Relaxed point defects in Gd2PdAl3 (P63/mmc)

Each is one defect in a periodic cell, named by the atoms that it adds and removes. Nearby atoms may have rearranged, and its site needn't be the most stable one. Unless it was free, the lattice is the bulk crystal's, which may come from another functional.

One Al vacancy (Al23Gd16Pd8, net moment 124 μB), relaxed in r2SCAN:
47
Lattice="-5.6039 0 8.7285 0 0 -17.4569 11.2077 -9.7062 -8.7285" pbc="T T T"
Al 9.805 -8.916 -24.003
Gd 8.406 -8.097 -21.24
Gd 8.406 -8.044 -17.921
Gd 5.584 -6.476 -16.897
Al 6.956 -8.97 -15.275
Al 9.856 -8.97 -15.275
Al 2.802 -6.472 -15.275
Al 1.413 -4.067 -15.275
Al 4.19 -4.067 -15.275
Al -0.013 -1.627 -15.275
Gd 5.584 -6.476 -13.652
Pd 2.802 -4.868 -13.095
Pd -0.013 -0.003 -13.082
Gd 8.406 -8.044 -12.629
Gd -0.009 -3.243 -12.539
Al 2.802 -3.235 -10.951
Al 5.604 -8.11 -10.911
Al 1.419 -5.655 -10.907
Al 4.185 -5.655 -10.907
Al -1.391 -0.792 -10.888
Gd 8.406 -8.097 -9.31
Gd 0.009 -3.243 -9.282
Pd 2.802 -4.769 -8.791
Gd 5.624 -6.476 -8.169
Gd -2.802 -1.636 -8.159
Al 7.006 -8.916 -6.546
Al 1.456 -4.13 -6.546
Al 4.148 -4.13 -6.546
Al 0.013 -1.627 -6.546
Gd 5.624 -6.476 -4.924
Gd -2.802 -1.636 -4.934
Pd 2.802 -4.769 -4.301
Gd 0.009 -3.243 -3.81
Al 5.604 -8.11 -2.182
Al 1.419 -5.655 -2.186
Al 4.185 -5.655 -2.186
Al -4.213 -0.792 -2.205
Al -1.391 -0.792 -2.205
Al 2.802 -3.235 -2.142
Gd -0.009 -3.243 -0.554
Pd 2.802 -4.868 0.002
Pd -5.59 -0.003 -0.01
Pd -0.013 -0.003 -0.01
Gd -2.802 -1.62 0.552
Gd -2.802 -1.62 3.813
Pd -5.59 -0.003 4.375
Al -4.213 -0.792 6.569
